Relaxed surfaces of CoV2O6 (C2/m)

Miller indices refer to the conventional cell with roughly a = 9.3 Å, b = 3.5 Å, c = 6.6 Å, beta = 110.9°. A slab's termination, or an adsorbate's site, needn't be the most stable one. Unless it was free, the lattice is the bulk crystal's, which may come from another functional.

A (001) slab (4 Co, 24 O and 8 V atoms), relaxed in r2SCAN+rVV10 with the first 22 atoms held:
36
Lattice="3.4592 0 0 -1.7296 4.6003 0 0 0 38.0358" pbc="T T F"
V 0 4.124 12.01
O 1.73 3.912 12.581
O 0 2.498 13.338
V 1.73 2.286 13.91
O 1.73 0.658 14.325
O 1.73 3.147 15.342
Co 0 4.273 15.989
O 0 0.799 16.636
O 0 3.288 17.653
V 0 1.66 18.068
O 1.73 1.448 18.64
O 0 0.034 19.396
V 0 4.423 19.968
O 0 2.795 20.383
O 1.73 0.684 21.4
Co 0 1.81 22.047
O 1.73 2.936 22.694
O 0 0.824 23.711
V 1.73 3.797 24.126
O 0 3.585 24.698
O 1.73 2.171 25.454
V 0 1.959 26.026
O 1.73 0.383 7.149
V 0 0.15 7.798
O 1.73 3.19 8.3
O 0 1.085 9.189
Co 1.73 2.133 9.919
O 0 3.257 10.583
O 1.73 1.148 11.581
O 0 0.335 26.455
O 0 2.825 27.453
Co 1.73 3.95 28.117
O 1.73 0.398 28.846
O 1.73 2.893 29.736
V 1.73 1.333 30.238
O 0 1.1 30.887
